Relaxed structures: GaRu on amorphous ZrO2

The learned potential PET-MAD made the oxide and the electrode by melting and quenching. DFT then relaxed the atoms toward forces of 0.1 eV/Å.

A periodic stack of oxide and electrode (Ga38O84Ru37Zr42), relaxed in r2SCAN:
201
Lattice="10.5 0 0 0 10.5 0 0 0 26.6038" pbc="T T T"
O 8.716 0.971 0.046
O 6.808 5.244 0.126
Zr 4.176 9.248 0.117
Zr 3.274 2.388 0.294
Zr 1.131 5.981 0.436
Zr 10.127 2.357 0.999
Zr 9.379 9.321 1.03
Zr 6.795 1.214 1.1
O 7.974 7.658 1.06
O 3.626 0.415 1.215
O 0.66 4.192 1.199
O 0.363 7.696 1.216
O 5.225 2.779 1.362
O 0.256 0.352 1.592
O 8.006 2.926 1.583
O 5.213 8.348 1.687
O 4.934 5.591 1.896
O 7.6 10.001 1.875
Zr 6.866 4.577 2.045
O 2.575 2.526 2.259
O 2.168 5.995 2.328
O 2.651 8.702 2.292
Zr 2.064 0.146 2.563
Zr 7.068 8.181 2.799
Zr 3.934 7.157 2.874
O 5.99 1.037 3.098
O 10.374 2.646 3.098
O 7.708 6.109 3.149
Zr 0.857 7.621 3.243
O 9.338 8.444 3.164
Zr 1.377 4.117 3.311
Zr 4.452 2.503 3.393
O 0.049 5.727 3.683
O 6.07 3.88 3.824
O 0.961 9.628 4.008
O 5.458 7.566 4.126
O 8.681 0.744 4.15
O 3.154 0.871 4.152
O 3.29 4.06 4.279
O 2.568 7.314 4.554
Zr 8.928 6.174 4.848
Zr 6.732 0.683 4.948
O 7.528 9.007 4.904
Zr 9.697 9.68 5.032
Zr 9.684 2.372 5.089
O 0.998 3.475 5.259
O 8.762 4.295 5.293
O 5.117 2.038 5.358
O 10.407 7.658 5.542
Zr 6.533 3.994 5.78
O 7.08 6.149 5.891
O 7.625 2.212 5.962
O 5.325 9.998 5.982
Zr 3.582 0.602 6.08
O 10.334 0.756 6.082
Zr 6.099 7.972 6.146
Zr 2.885 3.98 6.325
Zr 2.136 7.572 6.455
O 4.838 4.412 6.691
O 4.181 7.484 6.833
O 1.899 5.659 7.04
O 2.385 9.631 6.954
O 2.92 2.147 7.075
Ga 8.034 0.217 8.45
Ga 4.78 7.784 8.635
Ga 0.62 5.962 8.726
Ga 7.995 5.98 8.877
Ru 7.18 8.37 8.9
Ga 9.658 8.518 8.939
Ga 2.274 9.709 8.881
Ga 5.974 4.1 9.454
Ga 10.261 1.568 9.746
Ga 1.629 3.691 9.722
Ru 9.662 4.195 9.715
Ru 7.772 2.095 10.084
Ga 6.112 10.396 10.117
Ru 1.193 7.877 10.15
Ru 5.803 6.468 10.51
Ru 4.028 9.06 10.551
Ga 3.108 1.635 10.723
Ga 3.19 6.514 10.71
Ru 3.829 4.031 10.799
Ru 8.891 10.031 10.895
Ru 1.327 0.092 10.963
Ru 9.039 7.025 10.959
Ga 5.493 2.154 11.116
Ga 7.766 4.88 11.398
Ga 0.554 5.565 11.621
Ga 6.997 8.342 11.708
Ga 9.514 2.988 11.882
Ru 1.5 3.043 12.188
Ga 0.111 8.739 12.299
Ru 7.083 0.436 12.487
Ru 4.328 0.175 12.632
Ru 5.554 5.065 12.645
Ru 2.551 8.56 12.562
Ru 4.815 7.546 12.786
Ru 7.149 2.856 12.898
Ru 2.841 5.36 12.977
Ru 9.738 0.904 13.154
Ru 4.309 3.036 13.22
Ga 1.852 0.651 13.331
Ga 9.055 6.515 13.43
Ru 8.581 9.148 13.623
Ru 0.249 4.748 14.06
Ru 6.081 9.248 14.23
Ga 1.581 7.163 14.324
Ru 9.059 3.276 14.45
Ru 6.778 6.786 14.45
Ga 2.277 3.33 14.622
Ga 5.349 1.413 14.813
Ga 3.419 9.385 14.808
Ru 6.506 3.988 14.948
Ga 4.469 5.831 14.876
Ru 0.491 9.507 14.961
Ru 7.827 0.707 15.056
Ga 0.158 1.555 15.427
Ru 2.704 1.136 15.724
Ru 10.062 6.929 15.768
Ru 2.212 5.413 16.056
Ru 8.067 8.856 16.053
Ga 8.074 5.464 16.187
Ru 4.466 3.531 16.258
Ru 5.317 10.04 16.479
Ga 10.403 4.642 16.726
Ga 5.989 7.605 16.694
Ru 8.478 2.832 16.813
Ga 1.827 7.515 17.116
Ru 9.666 0.33 17.329
Ga 1.645 9.964 17.332
Ga 2.224 3.324 17.407
Ga 7.248 0.554 17.552
Ga 4.251 5.718 17.557
Ga 4.184 1.37 17.723
Ga 9.846 8.363 17.759
Ga 6.32 3.301 17.858
Ga 10.231 2.567 18.414
Ru 1.813 1.415 18.851
O 4.517 6.227 19.408
O 10.127 8.128 19.703
O 6.289 3.162 19.786
Zr 6.361 7.214 19.917
Zr 9.836 10.211 20.022
O 6.721 9.111 20.122
O 7.989 6.166 20.208
O 1.464 5.786 20.493
O 1.057 0.335 20.639
O 2.85 2.334 20.582
O 8.432 1.295 20.684
O 4.955 0.816 20.801
O 9.875 4.174 20.767
Zr 9.914 6.382 20.796
O 3.023 8.595 20.857
Zr 1.486 3.789 21.044
Zr 3.334 6.678 21.01
Zr 3.071 0.062 21.095
Zr 8.034 3.262 21.064
Zr 4.871 2.876 21.259
Zr 6.937 0.025 21.579
O 3.46 4.537 21.659
O 5.376 7.13 21.696
O 8.863 9.418 21.705
O 6.461 4.388 21.889
O 6.431 1.948 22.411
O 10 6.414 22.735
O 2.815 0.539 22.983
O 5.569 9.802 22.977
O 8.645 3.291 23.149
O 1.265 3.87 23.058
O 3.087 6.68 23.111
O 4.517 3.036 23.478
Zr 5.557 7.822 23.64
O 7.777 0.234 23.711
O 0.88 8.933 23.719
Zr 9.28 9.271 23.672
Zr 6.537 4.075 23.817
Zr 3.13 4.646 23.793
O 7.564 7.972 23.872
O 10.281 0.661 24.148
Zr 5.407 0.992 24.24
Zr 9.976 4.891 24.23
O 5.106 5.544 24.277
O 7.954 5.402 24.369
Zr 2.192 7.779 24.611
O 3.988 8.758 24.605
Zr 1.739 0.427 24.686
Zr 8.718 1.813 24.685
O 1.518 5.736 24.925
O 6.697 2.397 25.115
O 3.682 1.221 25.292
O 9.774 3.289 25.606
O 9.225 8.754 25.701
Zr 7.936 6.992 25.767
O 5.814 7.514 25.77
O 3.52 4.223 25.94
O 9.811 6.04 25.953
O 2.111 9.452 25.999
O 5.8 0.073 26.18
O 1.401 1.851 26.297
Zr 4.85 5.816 26.452
O 3.131 7.048 26.53

A periodic stack of oxide and electrode (Ga38O84Ru37Zr42), relaxed in r2SCAN:
201
Lattice="10.5 0 0 0 10.5 0 0 0 26.8565" pbc="T T T"
Zr 7.202 5.894 0.124
Zr 7.351 1.358 0.343
Zr 2.237 3.454 0.307
O 6.111 10.1 0.263
O 3.226 1.597 0.542
Zr 9.607 3.698 0.611
O 0.822 5.038 0.945
O 3.225 6.845 1.255
O 0.541 2.465 1.441
O 0.43 7.631 1.444
Zr 9.362 9.168 1.433
O 7.978 3.124 1.615
O 8.913 5.493 1.707
Zr 2.291 8.817 1.737
O 3.563 3.786 1.886
O 6.158 5.479 1.935
O 5.95 1.564 1.982
O 0.667 10.087 2.081
O 8.696 0.545 2.3
Zr 4.039 1.78 2.491
O 3.685 10.211 2.462
Zr 4.153 5.665 2.602
O 8.338 8.169 2.754
Zr 0.231 6.088 2.884
Zr 0.141 1.297 3.071
Zr 7.684 4.753 3.204
O 2.115 1.816 3.588
O 2.531 8.246 3.644
Zr 7.299 1.288 3.724
O 1.967 5.366 3.666
O 4.88 7.274 3.677
O 6.255 9.97 3.692
O 6.422 3.335 3.831
O 9.143 2.425 4.005
O 9.525 5.079 4.214
Zr 4.391 9.319 4.235
O 0.073 7.465 4.448
O 4.5 1.395 4.547
O 4.355 4.755 4.543
Zr 7.475 8.524 4.521
O 7.263 6.27 4.73
O 8.432 10.317 4.922
O 0.421 0.581 5.191
Zr 2.39 1.36 5.515
Zr 5.427 3.075 5.597
Zr 2.327 4.687 5.568
Zr 5.287 6.451 5.594
Zr 1.766 7.907 5.551
O 2.976 9.854 5.619
O 5.698 8.416 5.738
O 7.152 2.037 5.786
O 0.919 3.15 5.787
Zr 9.384 2.754 6.005
Zr 9.446 6.282 6.054
O 3.3 6.641 6.062
O 8.614 8.153 6.244
O 3.421 2.985 6.307
O 0.909 5.964 6.323
Zr 9.649 10.01 6.501
O 8.736 4.446 6.771
O 5.681 4.772 6.775
O 0.693 8.824 6.962
O 9.404 1.337 7.443
Ga 5.186 4.663 8.605
Ga 8.134 5.088 8.646
Ga 0.821 8.709 9.142
Ga 7.897 8.414 9.323
Ga 9.659 1.224 9.409
Ga 1.592 6.017 9.626
Ru 9.634 6.663 9.733
Ga 3.977 10.402 9.836
Ru 1.64 0.509 9.896
Ga 6.518 1.75 9.859
Ga 2.459 3.163 10.164
Ru 6.69 4.215 10.403
Ru 3.813 5.214 10.412
Ga 5.071 7.518 10.479
Ru 6.208 9.754 10.573
Ru 9.564 9.645 10.701
Ga 9.556 4.279 10.813
Ru 8.42 2.04 11.433
Ru 0.488 2.189 11.387
Ga 7.875 6.82 11.629
Ga 0.102 7.482 11.774
Ga 4.694 3.338 11.923
Ru 3.134 1.385 11.964
Ru 1.222 4.944 11.977
Ga 3.155 6.838 12.096
Ga 1.157 9.947 12.091
Ru 3.782 9.287 12.219
Ga 7.864 10.225 12.414
Ga 5.44 0.677 12.614
Ru 5.566 5.75 12.587
Ga 7.549 4.181 12.727
Ru 6.069 8.127 12.967
Ru 9.918 0.91 13.447
Ga 1.659 2.69 13.611
Ru 9.714 3.463 13.557
Ru 1.632 7.864 13.647
Ru 8.931 8.314 13.583
Ru 3.297 4.772 13.7
Ru 7.227 1.936 13.877
Ga 10.312 5.98 13.865
Ru 2.299 0.117 14.209
Ru 7.734 6.256 14.304
Ru 4.092 2.168 14.44
Ru 5.729 4 14.518
Ga 3.978 8.748 14.692
Ga 0.242 9.431 14.92
Ga 5.253 6.399 15.118
Ga 8.297 10.452 15.113
Ga 5.727 0.403 15.338
Ru 0.861 4.272 15.496
Ga 2.291 6.394 15.562
Ru 6.585 8.558 15.581
Ru 9.823 2.169 15.797
Ru 8.787 4.607 15.759
Ru 2.027 1.991 16.094
Ru 3.573 4.09 16.124
Ru 10.217 7.143 16.083
Ga 7.322 2.635 16.244
Ga 7.517 6.565 16.909
Ga 2.889 10.241 16.86
Ru 4.567 1.76 16.99
Ru 6.054 4.636 16.976
Ru 4.105 7.502 16.976
Ga 8.654 8.82 17.162
Ru 0.311 10.062 17.274
Ru 7.403 0.502 17.447
Ga 1.701 8.035 17.604
Ga 5.272 9.681 17.695
Ga 0.769 3.3 17.832
Ga 9.861 5.528 17.866
Ru 1.859 5.635 18.001
Ru 8.689 3.436 18.33
Ga 4.258 5.279 18.429
Ga 9.659 1.3 18.452
Ga 6.306 2.635 18.615
O 4.893 9.637 19.699
O 8.425 8.778 19.781
Zr 10.367 9.227 19.788
O 1.332 5.053 20.128
O 3.982 4.995 20.423
O 1.821 8.569 20.395
O 5.895 2.728 20.482
O 8.52 3.627 20.468
Zr 2.584 6.577 20.595
Zr 6.739 9.385 20.609
O 10.206 0.297 20.969
Zr 10.103 4.726 21.059
Zr 3.412 9.753 21.116
O 9.597 6.585 21.181
O 3.161 1.414 21.411
Zr 4.242 3.318 21.417
O 4.024 7.731 21.599
O 7.45 0.367 21.77
O 6.886 7.828 21.901
Zr 7.217 3.41 21.978
O 5.116 9.866 22.31
O 5.688 4.668 22.506
O 1.894 6.399 22.626
Zr 9.328 0.251 22.786
O 0.469 3.931 22.835
O 1.977 9.939 22.786
Zr 8.669 7.006 22.949
O 9.868 8.758 22.948
O 8.52 4.797 22.957
O 5.526 2.394 23.057
Zr 2.141 1.394 23.23
O 3.131 3.514 23.194
O 8.191 2.187 23.33
Zr 5.222 7.778 23.261
Zr 6.221 0.574 23.583
O 0.153 1.458 23.767
Zr 1.291 8.166 23.862
Zr 1.887 4.917 24.02
O 10.326 6.495 24.218
Zr 9.519 3.388 24.328
O 3.303 8.228 24.333
O 7.901 10.148 24.264
O 4.543 6.068 24.371
O 7.192 7.335 24.357
Zr 5.09 4.017 24.49
O 3.453 1.008 24.6
O 5.464 9.432 24.743
O 0.813 3.638 25.506
O 5.962 1.627 25.604
O 1.967 6.284 25.583
O 3.44 4.094 25.73
O 0.59 8.522 25.682
O 6.436 4.5 25.822
Zr 7.222 8.908 25.803
O 9.068 5.067 25.98
Zr 3.786 7.204 26.038
O 8.824 2.413 26.074
Zr 4.354 0.267 26.239
Zr 0.018 6.648 26.318
O 5.803 7.287 26.624
O 8.579 7.595 26.83
O 3.302 9.101 26.834
O 8.572 10.215 26.768

A periodic stack of oxide and electrode (Ga38O84Ru37Zr42), relaxed in r2SCAN:
201
Lattice="10.5 0 0 0 10.5 0 0 0 26.6951" pbc="T T T"
Zr 4.669 0.669 0.117
O 2.985 2.22 0.173
Zr 7.563 9.483 0.245
Zr 3.909 4.167 0.344
O 5.602 5.431 0.31
Zr 7.71 2.24 0.391
O 9.556 3.284 0.365
O 5.555 2.556 0.52
O 1.654 8.264 0.489
O 0.849 0.814 0.845
O 9.571 8.788 0.895
O 8.721 0.593 1.069
O 2.857 5.732 1.109
O 3.27 10.351 1.195
O 7.903 6.05 1.305
O 6.232 0.228 1.389
O 0.18 5.902 1.697
O 1.304 3.397 1.772
Zr 5.929 6.777 1.816
O 4.593 8.25 1.935
O 7.24 8.419 2.146
Zr 2.475 1.676 2.221
O 7.641 3.088 2.26
Zr 2.52 8.713 2.268
O 3.931 3.669 2.429
Zr 9.741 3.862 2.401
Zr 9.19 7.238 2.514
Zr 10.043 0.07 2.573
Zr 2.258 4.945 2.998
O 4.339 1.115 3.078
Zr 5.838 2.548 3.135
O 1.673 0.015 3.159
O 0.234 8.57 3.193
Zr 5.544 9.8 3.202
O 10.102 2.016 3.309
O 2.432 6.981 3.41
O 8.818 5.325 3.473
O 5.891 6.243 3.68
O 6.662 0.879 4.023
O 0.517 4.401 4.132
O 3.753 9.214 4.137
O 2.307 2.306 4.299
O 9.06 10.198 4.316
O 8.821 7.466 4.627
O 5.818 3.397 4.878
O 3.065 5.038 4.902
O 6.378 9 4.963
Zr 2.671 0.206 5.141
Zr 9.554 5.562 5.32
Zr 0.401 2.542 5.351
Zr 6.384 7.015 5.42
Zr 2.779 7.121 5.382
Zr 10.377 8.85 5.403
O 0.665 0.568 5.684
Zr 7.595 10.471 5.734
O 0.627 6.786 5.777
O 9.184 3.582 5.939
O 1.93 8.914 5.943
Zr 3.523 3.272 5.951
O 3.893 1.285 6.202
O 7.603 5.597 6.21
O 4.592 7.045 6.186
Zr 7.028 3.589 6.553
O 7.364 1.666 6.709
O 1.703 3.265 6.688
O 8.983 9.289 6.766
O 5.003 4.06 7.144
Ru 8.242 9.025 8.714
Ga 5.02 4.929 8.779
Ga 6.279 10.322 8.973
Ga 6.276 7.348 9.06
Ga 10.335 10.344 9.382
Ga 3.224 1.798 9.73
Ga 6.591 2.427 9.709
Ga 9.121 3.436 9.742
Ga 2.529 7.998 9.676
Ru 0.694 2.196 9.978
Ru 7.193 4.883 10.008
Ga 8.514 7.084 10.35
Ga 2.185 4.399 10.48
Ru 4.422 6.47 10.534
Ru 8.202 0.594 10.747
Ru 4.586 3.559 10.815
Ru 10.434 5.521 10.806
Ru 2.314 10.299 10.764
Ru 5.147 0.69 10.948
Ru 0.193 8.233 10.864
Ru 6.657 8.868 11.085
Ga 4.207 8.83 11.637
Ga 0.24 0.428 11.843
Ru 2.152 6.667 11.837
Ru 7.172 2.789 12.141
Ru 10.065 2.874 12.145
Ga 5.976 5.189 12.147
Ru 2.243 2.296 12.174
Ga 8.608 5.03 12.401
Ru 8.804 9.047 12.422
Ga 6.649 0.228 12.948
Ga 3.481 4.556 12.942
Ga 1.586 8.911 12.919
Ga 4.863 2.242 12.963
Ru 1 4.699 13.05
Ru 3.357 0.2 13.263
Ru 10.33 7.039 13.26
Ga 6.897 7.603 13.26
Ru 4.538 6.865 13.357
Ru 9.012 0.936 13.471
Ru 1.143 0.747 14.39
Ga 8.036 2.972 14.444
Ru 6.966 5.28 14.433
Ga 2.138 6.585 14.457
Ga 4.783 9.11 14.547
Ga 0.215 2.945 14.649
Ru 3.167 2.695 14.742
Ru 10.075 9.321 14.671
Ru 9.494 5.115 14.873
Ru 7.233 9.557 15.087
Ga 8.464 7.407 15.247
Ga 5.604 3.078 15.447
Ru 4.282 5.239 15.361
Ru 2.208 9.114 15.379
Ga 3.808 0.693 15.917
Ru 5.922 7.248 15.877
Ga 8.853 0.766 15.981
Ru 1.608 4.56 16.033
Ru 0.276 7.125 16.134
Ru 3.477 7.384 16.5
Ga 1.526 2.024 16.706
Ru 7.811 2.976 16.931
Ga 6.098 5.045 17.082
Ga 6.426 0.943 17.193
Ru 5.034 9.447 17.186
Ru 0.429 10.312 17.194
Ga 3.583 3.776 17.258
Ga 9.999 4.484 17.262
Ru 8.284 6.285 17.49
Ga 1.805 6.217 17.844
Ga 2.652 9.508 17.921
Ga 6.889 8.179 18.044
Ga 9.674 8.342 17.988
Ga 9.633 1.765 18.239
Ga 7.891 4.412 18.938
O 1.783 6.178 19.724
Zr 4.815 9.695 19.93
O 2.645 9.696 19.967
Zr 0.754 10.338 20.041
O 10.35 1.873 20.073
O 4.382 4.308 20.219
O 5.05 1.122 20.312
O 10.257 8.463 20.444
O 6.804 9.29 20.367
O 7.322 3.728 20.563
Zr 3.47 5.921 20.901
Zr 5.425 2.88 21.098
O 9.884 4.721 21.144
O 4.708 7.484 21.054
Zr 0.418 6.555 21.184
O 7.271 6.473 21.405
Zr 8.261 8.539 21.353
Zr 0.414 2.924 21.744
O 1.513 1.111 21.771
O 1.77 4.629 22.046
Zr 8.102 4.784 22.179
O 1.973 7.376 22.171
O 9.155 10.134 22.318
O 9.481 7.017 22.588
O 4.106 2.596 22.716
O 6.422 3.78 22.819
O 4.208 5.536 22.778
Zr 5.781 6.828 22.819
O 3.885 9.928 22.752
O 9.287 2.723 22.892
O 6.666 1.055 23.088
O 7.093 8.564 23.172
Zr 2.81 1.088 23.313
Zr 8.684 0.881 23.761
Zr 2.744 4.517 23.928
Zr 2.58 8.22 23.872
Zr 5.578 9.866 23.942
O 1.651 2.694 24.049
O 7.421 5.936 23.981
O 4.624 7.949 24.059
Zr 5.851 2.646 24.362
Zr 8.957 7.597 24.48
O 2.007 10.089 24.681
O 4.496 1.059 24.77
O 2.487 6.416 24.799
O 0.496 8.004 24.911
O 4.367 3.939 25.029
O 8.929 9.585 25.123
O 10.261 1.194 25.175
O 7.22 0.996 25.495
O 7.344 3.584 25.474
O 9.611 5.991 25.662
O 1.742 4.406 25.903
O 5.607 9.521 25.93
O 7.445 7.614 25.954
Zr 7.578 5.515 26.101
Zr 0.348 9.792 26.056
Zr 0.871 2.56 26.261
Zr 1.082 6.378 26.483

A periodic stack of oxide and electrode (Ga38O84Ru37Zr42), relaxed in r2SCAN:
201
Lattice="10.5 0 0 0 10.5 0 0 0 26.8554" pbc="T T T"
Zr 7.731 5.413 0.029
O 8.661 3.172 0.125
O 8.099 0.145 0.166
Zr 6.866 1.939 0.284
Zr 4.288 5.955 0.376
O 2.254 6.158 0.473
O 10.464 1.425 0.961
O 0.626 3.906 1.137
O 8.351 7.388 1.083
O 4.057 7.923 1.195
O 0.005 9.215 1.287
O 2.694 10.475 1.465
O 5.328 1.575 1.69
O 3.575 4.302 1.666
O 0.326 6.684 1.871
O 6.26 9.193 1.915
O 8.139 4.733 2.012
O 5.666 6.134 2.059
Zr 9.405 3.038 2.151
Zr 1.673 5.179 2.24
O 7.742 1.877 2.252
Zr 1.01 0.308 2.402
Zr 4.079 2.632 2.837
Zr 9.577 7.986 2.839
Zr 5.05 7.841 2.955
Zr 6.705 0.318 3.136
O 8.537 9.787 3.334
O 2.307 1.782 3.392
Zr 6.885 5.23 3.488
O 10.216 1.668 3.598
O 10.476 4.265 3.573
O 3.12 7.095 3.593
O 5.377 3.847 3.937
O 8.089 6.899 3.944
O 0.573 9.459 3.945
O 2.596 4.256 4.165
O 5.116 1.239 4.323
O 5.896 9.186 4.446
O 0.171 6.946 4.577
O 5.605 6.508 4.745
Zr 1.012 2.885 4.751
O 7.886 4.099 4.859
Zr 9.402 0.165 5.045
O 7.624 1.149 5
Zr 1.969 7.933 4.985
Zr 3.945 5.325 5.306
Zr 9.567 5.372 5.364
Zr 6.305 2.696 5.631
O 3.081 9.512 5.599
Zr 7.301 7.798 5.804
O 8.759 9.112 6.045
Zr 4.872 10.219 5.954
O 0.417 1.269 6.074
O 0.321 4.118 6.17
O 2.721 6.566 6.205
O 4.723 3.947 6.488
O 8.307 6.321 6.575
O 5.382 1.38 6.95
O 5.92 8.758 7.04
Ga 1.337 1.49 7.703
Ga 4.513 2.837 8.334
Ga 7.629 3.104 8.263
Ga 6.439 8.237 8.857
Ga 9.442 5.351 9.413
Ru 2.633 1.762 9.572
Ga 4.62 0.229 10.023
Ga 5.931 4.264 9.996
Ga 1.079 6.364 10.176
Ru 7.343 6.414 10.324
Ga 0.126 2.436 10.36
Ga 1.663 10.184 10.367
Ru 8.341 3.449 10.53
Ga 2.369 4.19 10.539
Ga 8.787 8.644 10.893
Ga 5.074 7.184 11.037
Ru 6.346 9.264 11.007
Ga 7.363 1.1 11.212
Ga 4.003 2.516 11.576
Ru 0.799 8.356 11.702
Ru 9.569 6.348 11.824
Ru 0.375 4.238 12.229
Ru 4.699 5.136 12.233
Ga 7.373 4.827 12.345
Ga 2.629 6.657 12.307
Ga 10.184 0.036 12.437
Ru 1.592 1.648 12.366
Ga 2.972 9.54 12.623
Ru 9.114 2.281 12.743
Ru 6.141 2.722 12.765
Ru 7.437 7.409 12.797
Ga 5.496 10.396 13.069
Ru 2.607 3.983 13.251
Ru 7.957 9.831 13.292
Ru 4.838 7.801 13.474
Ru 3.704 1.432 13.846
Ga 9.897 8.064 13.867
Ru 9.262 5.233 14.163
Ru 2.001 8.061 14.372
Ru 1.506 0.279 14.515
Ga 0.306 2.906 14.536
Ru 6.222 5.492 14.494
Ga 1.146 5.694 14.6
Ga 7.817 3.35 14.651
Ru 3.71 5.777 14.674
Ru 6.499 1.329 14.998
Ga 9.032 0.718 15.062
Ru 3.925 9.705 15.144
Ru 4.709 3.21 15.246
Ru 7.772 7.385 15.225
Ru 6.589 9.437 15.674
Ga 5.184 7.49 16.087
Ga 2.59 4.149 16.238
Ru 10.145 7.015 16.206
Ga 2.881 1.338 16.409
Ru 7.991 5.176 16.542
Ga 1.087 9.089 16.536
Ru 0.445 1.229 16.625
Ru 0.163 4.408 16.648
Ru 6.569 3.137 16.891
Ru 2.776 7.098 16.876
Ru 4.867 5.203 17
Ru 5.173 0.857 17.083
Ga 8.805 8.825 17.082
Ga 8.988 2.84 17.441
Ru 7.886 0.573 17.477
Ga 3.614 9.347 17.692
Ga 6.219 9.276 18.225
Ga 4.403 3.015 18.262
Ga 0.747 6.283 18.286
Ga 1.246 2.873 18.37
Ga 6.782 6.085 18.412
Ga 10.05 0.221 18.562
Ru 2.777 4.913 18.72
Ru 4.68 7.284 18.863
O 0.44 2.742 20.235
O 7.652 5.889 20.236
O 0.343 10.017 20.153
O 0.099 6.518 20.261
O 7.446 2.417 20.437
Zr 7.617 0.463 20.523
O 5.728 0.018 20.62
O 2.82 1.067 20.605
O 4.905 8.071 20.836
O 5.047 4.254 20.978
Zr 0.372 4.61 21.024
O 2.463 4.748 20.979
Zr 4.06 6.148 21.127
Zr 6.934 7.524 21.103
Zr 7.059 4.131 21.172
Zr 0.345 8.295 21.189
O 8.409 8.99 21.317
Zr 3.57 2.871 21.417
Zr 3.97 9.963 21.386
Zr 0.868 1.106 21.475
O 2.29 8.479 21.577
O 9.352 1.089 21.905
O 8.986 4.31 22.052
O 5.887 6.343 22.438
O 1.745 2.681 22.541
O 4.314 1.242 22.722
O 0.625 5.364 22.932
O 1.847 0.13 23.032
O 7.138 0.242 22.963
O 6.711 3.25 23
O 8.354 7.079 23.025
O 3.41 6.774 23.138
O 0.111 8.639 23.138
O 4.565 9.108 23.232
O 3.856 3.803 23.344
Zr 8.353 1.98 23.469
Zr 8.589 9.165 23.575
Zr 9.146 5.424 23.844
Zr 2.289 8.678 23.946
Zr 2.358 5.231 24.01
Zr 5.459 0.27 24.331
Zr 2.635 1.795 24.282
Zr 5.294 7.241 24.305
O 9.578 3.309 24.429
O 9.249 0.383 24.531
Zr 5.581 3.704 24.664
O 6.761 8.801 24.655
O 7.342 5.086 24.823
O 1.416 6.844 24.897
O 3.332 10.406 24.971
O 6.919 1.859 25.079
O 4.393 5.401 25.225
O 4.47 2.088 25.256
O 1.898 3.712 25.275
O 0.988 1.339 25.496
O 3.804 7.94 25.465
O 9.219 8.538 25.699
O 9.658 5.685 25.97
O 1.379 9.1 25.974
Zr 0.18 3.073 26.135
Zr 10.16 10.378 26.306
O 6.198 6.897 26.382
O 5.513 10.209 26.399
Zr 0.43 7.291 26.656
O 6.103 3.964 26.838
Zr 7.258 8.798 26.828
Zr 3.605 9.545 26.822
